Relaxed surfaces of LaN7Th4Sm2 (P63/mmc)

Miller indices refer to the conventional cell with roughly a = 3.6 Å, c = 42.3 Å. A slab's termination, or an adsorbate's site, needn't be the most stable one. Unless it was free, the lattice is the bulk crystal's, which may come from another functional.

A (0001) slab (4 La, 28 N, 8 Sm and 16 Th atoms), relaxed in r2SCAN:
56
Lattice="3.6428 0 0 0 6.3096 0 0 0 57.5711" pbc="T T F"
N 1.821 1.119 8.499
Th 0 0.046 9.311
Th 1.821 3.126 9.403
N 0 2.102 10.775
N 1.821 5.228 10.794
Sm 1.821 1.045 12.313
Sm 0 4.22 12.297
N 1.821 3.145 13.811
N 0 6.307 13.802
Th 0 2.102 15.245
Th 1.821 5.255 15.251
N 1.821 1.051 16.608
N 0 4.208 16.607
La 1.821 3.151 18.297
La 0 6.309 18.3
N 0 2.1 20.003
N 1.821 5.255 20
Th 1.821 1.049 21.358
Th 0 4.204 21.359
N 1.821 3.152 22.776
N 0 6.307 22.775
Sm 0 2.1 24.308
Sm 1.821 5.255 24.308
N 1.821 1.049 25.83
N 0 4.203 25.83
Th 1.821 3.152 27.174
Th 0 6.307 27.174
N 0 2.099 28.784
N 1.821 5.254 28.787
Th 1.821 3.152 30.397
Th 0 6.307 30.397
N 1.821 1.049 31.741
N 0 4.204 31.741
Sm 0 2.1 33.263
Sm 1.821 5.255 33.263
N 1.821 3.153 34.796
N 0 6.307 34.795
Th 1.821 1.049 36.212
Th 0 4.204 36.213
N 0 2.1 37.571
N 1.821 5.255 37.568
La 1.821 3.154 39.271
La 0 6.306 39.274
N 1.821 1.053 40.964
N 0 4.206 40.963
Th 0 2.1 42.32
Th 1.821 5.257 42.326
N 1.821 3.153 43.769
N 0 6.3 43.76
Sm 1.821 1.065 45.274
Sm 0 4.2 45.258
N 0 2.073 46.777
N 1.821 5.257 46.796
Th 0 6.281 48.168
Th 1.821 3.201 48.26
N 0 4.274 49.072

A (0001) slab (2 La, 14 N, 4 Sm and 8 Th atoms), relaxed in r2SCAN with the first 22 atoms held:
28
Lattice="3.6428 0 0 -1.8214 3.1548 0 0 0 56.0518" pbc="T T F"
Th 0 0 12.387
N 0 2.103 13.729
Sm 1.821 1.052 15.249
N 0 0 16.785
Th 0 2.103 18.199
N 1.821 1.052 19.557
La 0 0 21.257
N 0 2.103 22.958
Th 1.821 1.052 24.316
N 0 0 25.73
Sm 0 2.103 27.266
N 1.821 1.052 28.786
Th 0 0 30.128
N 0 2.103 31.74
Th 0 0 33.353
N 1.821 1.052 34.695
Sm 0 2.103 36.214
N 0 0 37.751
Th 1.821 1.052 39.165
N 0 2.103 40.522
La 0 0 42.223
N 1.821 1.052 43.923
N 0 0 8.161
Th 1.821 1.052 8.856
N 1.821 1.052 11.203
Th 0 2.103 45.306
N 0 0 46.741
Sm 1.821 1.052 48.182

A (10-19) slab (8 La, 56 N, 16 Sm and 32 Th atoms), relaxed in r2SCAN with the first 50 atoms held:
112
Lattice="3.6428 0 0 1.8214 50.6397 0 0 0 25.9428" pbc="T T F"
N 3.643 5.054 11.275
N 1.821 44.515 11.325
Th 3.643 50.224 11.381
Sm 3.643 39.178 11.522
Th 3.643 31.78 11.592
N 1.821 33.705 11.625
N 1.821 26.37 11.738
Sm 3.643 28.232 11.729
N 1.821 30.079 11.71
N 1.821 18.9 11.76
La 3.643 20.898 11.843
Th 3.643 24.609 11.816
N 1.821 15.426 11.948
Th 3.643 17.186 11.87
N 1.821 22.895 11.926
N 1.821 11.716 11.976
Sm 3.643 13.564 11.957
N 1.821 8.09 12.061
Th 3.643 10.015 12.094
Sm 3.643 2.617 12.165
Th 1.821 42.211 12.305
N 3.643 36.741 12.411
N 3.643 47.921 12.361
Th 1.821 5.576 12.898
N 3.643 0.165 13.044
La 3.643 45.333 13.149
N 1.821 39.861 13.254
Th 3.643 34.451 13.4
N 1.821 3.285 13.887
N 3.643 42.746 13.937
Th 1.821 48.455 13.993
Sm 1.821 37.41 14.134
Th 1.821 30.012 14.204
N 3.643 31.936 14.238
Sm 1.821 26.463 14.341
N 3.643 28.31 14.323
N 3.643 17.131 14.373
Th 1.821 22.84 14.429
N 3.643 24.601 14.351
Th 1.821 15.417 14.482
La 1.821 19.129 14.455
N 3.643 21.127 14.538
N 3.643 9.947 14.588
Sm 1.821 11.795 14.569
N 3.643 13.657 14.56
N 3.643 6.322 14.673
Th 1.821 8.246 14.706
Sm 1.821 0.848 14.777
Th 3.643 40.442 14.918
N 1.821 46.152 14.974
La 3.643 48.578 8.032
N 3.643 3.387 8.366
Th 3.643 37.452 8.36
N 1.821 43.127 8.494
Th 3.643 1.355 8.712
Th 1.821 33.555 8.983
Sm 1.821 40.96 9.029
N 1.821 6.707 9.09
N 3.643 35.27 9.086
N 3.643 46.654 9.058
N 3.643 28.09 9.241
N 3.643 31.97 9.157
Sm 1.821 4.395 9.321
Th 1.821 18.99 9.311
N 3.643 20.588 9.303
Th 1.821 26.423 9.256
Sm 1.821 29.932 9.292
La 1.821 22.674 9.37
N 3.643 24.757 9.379
Th 3.643 44.093 9.403
Th 1.821 11.705 9.472
N 3.643 13.475 9.529
Sm 1.821 15.299 9.522
N 3.643 17.205 9.453
N 1.821 38.464 9.701
N 1.821 49.552 9.661
N 3.643 10.267 9.761
Th 3.643 7.484 10.02
N 1.821 1.822 10.467
N 3.643 41.498 10.605
La 1.821 47.056 10.634
Th 1.821 36.186 10.903
N 1.821 34.991 15.047
Th 3.643 3.806 15.443
N 3.643 49.129 15.706
N 3.643 38.178 16.009
La 1.821 43.396 16.144
Th 1.821 32.511 16.28
N 3.643 1.456 16.497
N 1.821 40.675 16.454
N 1.821 29.809 16.554
Th 3.643 46.581 16.594
Sm 3.643 35.599 16.664
N 1.821 22.826 16.846
Sm 3.643 24.731 16.774
N 1.821 26.58 16.777
Th 3.643 28.326 16.822
N 1.821 15.27 16.921
La 3.643 17.352 16.929
Sm 3.643 10.101 17.005
Th 3.643 13.604 17.043
N 1.821 19.441 16.997
Th 3.643 21.039 16.988
N 3.643 44.48 17.01
N 1.821 8.042 17.134
N 1.821 11.932 17.063
N 1.821 4.745 17.223
N 3.643 33.387 17.191
Th 3.643 6.468 17.313
Sm 1.821 49.891 17.254
Th 1.821 38.75 17.48
Th 1.821 2.587 17.957

A (1 1 -2 14) slab (14 La, 98 N, 28 Sm and 56 Th atoms), relaxed in r2SCAN with the first 70 atoms held:
196
Lattice="6.3096 0 0 0 49.076 0 0 0 26.5531" pbc="T T F"
N 2.103 20.246 11.615
N 1.052 44.784 11.615
N 3.155 2.875 11.71
N 4.206 6.432 11.741
N 5.258 9.903 11.72
N 4.206 13.374 11.699
N 3.155 16.931 11.731
N 0 27.413 11.71
N 5.258 30.97 11.741
N 4.206 34.441 11.72
N 5.258 37.912 11.699
N 0 41.469 11.731
N 1.052 24.098 11.826
N 2.103 48.636 11.826
Th 0 7.579 12.439
Th 3.155 32.117 12.439
Th 4.206 0.72 12.531
Sm 5.258 4.188 12.508
Sm 2.103 14.672 12.489
Th 1.052 18.139 12.466
La 0 21.699 12.498
Th 5.258 25.258 12.531
Sm 4.206 28.726 12.508
Sm 1.052 39.21 12.489
Th 2.103 42.677 12.466
La 3.155 46.237 12.498
Th 3.155 11.281 12.558
Th 0 35.819 12.558
N 5.258 19.299 13.171
N 4.206 43.837 13.171
N 0 1.928 13.266
N 1.052 5.486 13.298
N 2.103 8.957 13.277
N 1.052 12.427 13.256
N 0 15.985 13.287
N 3.155 26.466 13.266
N 2.103 30.024 13.298
N 1.052 33.495 13.277
N 2.103 36.965 13.256
N 3.155 40.523 13.287
N 4.206 23.152 13.382
N 5.258 47.69 13.382
Th 3.155 6.633 13.995
Sm 5.258 13.726 14.045
Th 4.206 17.193 14.022
Th 0 31.171 13.995
Sm 4.206 38.264 14.045
Th 5.258 41.731 14.022
Sm 2.103 3.241 14.064
Th 0 10.334 14.114
La 3.155 20.752 14.055
Th 2.103 24.312 14.087
Sm 1.052 27.779 14.064
Th 3.155 34.872 14.114
La 0 45.29 14.055
Th 1.052 48.85 14.087
N 2.103 18.353 14.727
N 1.052 42.891 14.727
N 3.155 0.982 14.822
N 5.258 8.01 14.833
N 4.206 11.481 14.812
N 3.155 15.039 14.843
N 0 25.52 14.822
N 4.206 32.548 14.833
N 5.258 36.019 14.812
N 0 39.577 14.843
N 4.206 4.539 14.854
N 1.052 22.205 14.938
N 5.258 29.077 14.854
N 2.103 46.743 14.938
La 0.39 48.95 7.922
Th 1.317 3.664 7.964
Th 6.134 13.977 7.962
Sm 4.984 17.382 8.046
Th 1.725 28.192 7.964
Th 3.322 38.531 7.957
Sm 4.455 41.953 8.039
N 2.008 1.66 8.735
N 4.381 15.201 8.74
N 5.071 39.758 8.725
N 0.954 26.323 8.835
N 1.211 46.963 8.822
N 3.105 4.537 8.877
N 5.314 12.135 8.866
N 3.214 18.498 8.916
N 0.003 29.13 8.903
N 4.142 36.687 8.864
N 6.251 43.071 8.904
N 4.47 8.273 9.06
N 1.809 22.21 9.052
N 4.98 32.82 9.061
Th 6.185 9.538 9.322
Th 1.182 20.106 9.332
La 0.065 23.545 9.26
Th 3.269 34.093 9.326
Th 1.899 44.701 9.297
Th 4.237 2.559 9.437
Sm 4.364 30.628 9.442
Sm 5.061 6.068 9.46
Th 3.16 12.904 9.473
Sm 2.118 16.505 9.508
Th 5.162 27.133 9.463
Th 6.298 37.459 9.473
Sm 1.029 41.061 9.49
La 3.258 48.044 9.514
N 0.083 3.873 9.937
N 3.007 28.402 9.928
N 5.443 0.44 10.007
N 1.009 14.236 9.976
N 6.254 17.87 10.021
N 2.144 38.791 9.983
N 3.187 42.427 10.013
N 5.502 21.289 10.197
N 3.848 45.724 10.175
N 0.9 7.632 10.263
N 2.011 10.9 10.287
N 2.25 32.179 10.266
N 1.143 35.445 10.286
N 4.275 25.101 10.389
Th 3.051 8.598 10.784
La 3.244 22.693 10.821
Th 0.094 33.136 10.783
Th 4.263 19.163 10.894
Th 5.165 43.714 10.874
Th 1.065 1.68 11.016
Sm 2.104 5.089 11.043
Sm 5.243 15.594 11.037
Th 2.086 26.205 10.982
Sm 1.036 29.641 11.046
Sm 4.21 40.135 11.017
La 6.294 47.22 11.002
Th 0.022 12.25 11.098
Th 3.129 36.803 11.096
Sm 5.243 2.32 15.516
Th 0.022 5.663 15.455
Sm 2.104 12.824 15.51
Th 1.065 16.233 15.537
Sm 4.21 26.854 15.536
Th 3.129 30.187 15.457
Sm 1.036 37.348 15.507
La 6.294 19.769 15.551
Th 2.086 40.784 15.571
Th 5.165 23.275 15.679
La 3.244 44.297 15.732
Th 4.263 47.826 15.659
Th 3.051 9.315 15.769
Th 0.094 33.853 15.77
N 4.275 41.888 16.164
N 2.011 7.013 16.266
N 0.9 10.281 16.29
N 1.143 31.544 16.267
N 2.25 34.81 16.287
N 3.848 21.265 16.378
N 5.502 45.701 16.356
N 6.254 0.043 16.532
N 5.443 17.473 16.546
N 3.187 24.562 16.54
N 1.009 3.678 16.577
N 0.083 14.04 16.616
N 2.144 28.198 16.57
N 3.007 38.587 16.625
Sm 2.118 1.408 17.045
La 3.258 18.946 17.039
Th 3.16 5.009 17.08
Sm 5.061 11.845 17.093
Th 4.237 15.354 17.116
Sm 1.029 25.928 17.063
Th 6.298 29.53 17.08
Sm 4.364 36.362 17.111
Th 5.162 39.856 17.09
Th 6.185 8.375 17.231
Th 3.269 32.897 17.227
Th 1.182 46.883 17.221
Th 1.899 22.288 17.256
La 0.065 43.444 17.293
N 4.47 9.64 17.493
N 4.98 34.169 17.492
N 1.809 44.779 17.501
N 6.251 23.918 17.649
N 3.214 48.491 17.637
N 5.314 5.778 17.687
N 3.105 13.376 17.676
N 1.211 20.026 17.731
N 4.142 30.302 17.689
N 0.003 37.859 17.651
N 0.954 40.666 17.718
N 4.381 2.712 17.813
N 2.008 16.253 17.818
N 5.071 27.231 17.828
Sm 4.984 0.531 18.507
Sm 4.455 25.037 18.514
Th 6.134 3.937 18.591
Th 1.317 14.25 18.589
La 0.39 18.039 18.631
Th 3.322 28.459 18.596
Th 1.725 38.797 18.589

A (11-22) slab (12 La, 84 N, 24 Sm and 48 Th atoms), relaxed in r2SCAN with the first 62 atoms held:
168
Lattice="6.3096 0 0 0 42.089 0 0 0 26.5275" pbc="T T F"
N 5.258 19.035 11.302
N 4.206 40.08 11.302
La 3.155 20.729 11.449
La 0 41.774 11.449
N 2.103 1.379 11.596
N 1.052 22.423 11.596
Th 4.206 2.731 11.714
Th 5.258 23.776 11.714
N 0 4.14 11.836
N 3.155 25.185 11.836
Sm 2.103 5.671 11.969
Sm 1.052 26.716 11.969
N 4.206 7.185 12.101
N 5.258 28.229 12.101
Th 0 8.522 12.217
Th 3.155 29.566 12.217
N 2.103 10.128 12.356
N 1.052 31.173 12.356
Th 0 11.734 12.496
Th 3.155 32.779 12.496
N 4.206 13.072 12.612
N 5.258 34.116 12.612
Sm 2.103 14.585 12.744
Sm 1.052 35.63 12.744
N 0 16.116 12.877
N 3.155 37.161 12.877
Th 4.206 17.525 12.999
Th 5.258 38.569 12.999
N 2.103 18.877 13.117
N 1.052 39.922 13.117
La 0 20.572 13.264
La 3.155 41.616 13.264
N 5.258 1.221 13.411
N 4.206 22.266 13.411
Th 1.052 2.574 13.528
Th 2.103 23.618 13.528
N 3.155 3.982 13.651
N 0 25.027 13.651
Sm 5.258 5.513 13.784
Sm 4.206 26.558 13.784
N 1.052 7.027 13.915
N 2.103 28.071 13.915
Th 3.155 8.364 14.031
Th 0 29.409 14.031
N 5.258 9.97 14.171
N 4.206 31.015 14.171
Th 3.155 11.577 14.311
Th 0 32.621 14.311
N 1.052 12.914 14.427
N 2.103 33.959 14.427
Sm 5.258 14.428 14.558
Sm 4.206 35.472 14.558
N 3.155 15.959 14.691
N 0 37.003 14.691
Th 1.052 17.367 14.814
Th 2.103 38.412 14.814
N 5.258 18.72 14.931
N 4.206 39.764 14.931
La 3.155 20.414 15.078
La 0 41.458 15.078
N 2.103 1.064 15.226
N 1.052 22.108 15.226
La 0.883 41.758 7.596
Th 4.309 2.946 8.054
Th 5.11 24.093 8.105
N 2.203 1.458 8.265
N 0.606 22.818 8.301
Sm 2.147 5.943 8.44
N 6.096 4.264 8.475
N 3.147 25.485 8.534
Sm 1.129 26.971 8.457
Th 5.985 8.74 8.625
Th 3.445 29.818 8.613
N 4.046 7.43 8.771
N 5.337 28.551 8.805
Th 5.978 12.151 8.9
Th 3.454 33.207 8.906
Sm 2.116 14.947 9.241
Sm 1.032 36.019 9.244
N 4.053 13.396 9.297
N 1.884 31.478 9.317
N 5.381 34.443 9.304
N 1.196 10.395 9.369
Th 4.26 17.896 9.385
Th 5.069 38.883 9.35
La 0.241 20.945 9.47
N 0.774 40.431 9.459
N 6.126 16.53 9.584
N 3.245 37.555 9.594
N 5.175 1.659 9.695
N 4.291 22.79 9.745
Th 1.043 2.841 9.821
N 3.167 4.268 9.76
N 4.691 10.364 9.768
N 2.367 19.186 9.797
Th 2.073 23.896 9.806
N 6.268 25.389 9.79
La 3.293 42.016 9.783
N 4.678 31.424 9.885
N 1.01 7.184 10.031
N 2.151 28.277 10.069
Sm 5.225 5.753 10.178
Sm 4.235 26.845 10.208
Th 2.966 8.676 10.379
Th 0.173 29.743 10.377
Th 2.953 11.897 10.646
N 0.992 13.412 10.579
Th 0.188 32.953 10.648
N 2.158 34.458 10.582
N 3.173 16.302 10.876
N 6.279 37.371 10.858
Sm 5.227 14.804 10.978
Sm 4.221 35.842 11.006
Th 1.055 17.736 11.143
Th 2.048 38.825 11.117
Th 4.209 2.363 15.384
Th 5.203 23.363 15.411
Sm 2.072 5.295 15.549
Sm 1.067 26.345 15.522
N 0.019 3.796 15.651
N 3.124 24.817 15.67
N 4.147 6.687 15.948
Th 6.108 8.202 15.881
N 5.313 27.73 15.946
Th 3.343 29.235 15.879
Th 6.121 11.423 16.148
Th 3.328 32.445 16.151
Sm 2.07 14.346 16.349
Sm 1.08 35.343 16.319
N 4.165 12.914 16.496
N 5.306 33.911 16.459
N 1.523 30.764 16.643
N 5.522 0.913 16.731
Th 4.198 17.258 16.707
La 0.139 20.171 16.744
N 3.113 36.799 16.737
Th 5.228 38.292 16.721
N 1.536 9.735 16.759
N 0.012 15.83 16.767
N 2.02 18.44 16.832
N 1.136 39.398 16.782
N 2.972 3.568 16.944
N 0.09 24.632 16.934
Th 1.106 2.203 17.142
N 3.929 21.757 17.069
La 3.395 41.243 17.057
N 0.899 6.703 17.231
N 4.351 9.704 17.159
Th 1.914 23.304 17.177
N 2.226 27.745 17.224
N 5.039 30.709 17.21
Sm 5.271 5.151 17.286
Sm 4.187 26.168 17.283
Th 2.823 7.947 17.628
Th 0.299 28.981 17.622
N 2.182 33.637 17.723
N 0.891 12.669 17.756
Th 2.83 11.359 17.903
Th 0.29 32.37 17.915
N 6.301 36.702 17.993
Sm 5.302 14.156 18.087
N 2.941 15.834 18.053
Sm 4.284 35.216 18.07
N 3.761 39.37 18.226
N 5.358 18.641 18.262
Th 1.955 38.095 18.422
Th 1.154 17.153 18.473
La 4.038 20.429 18.931
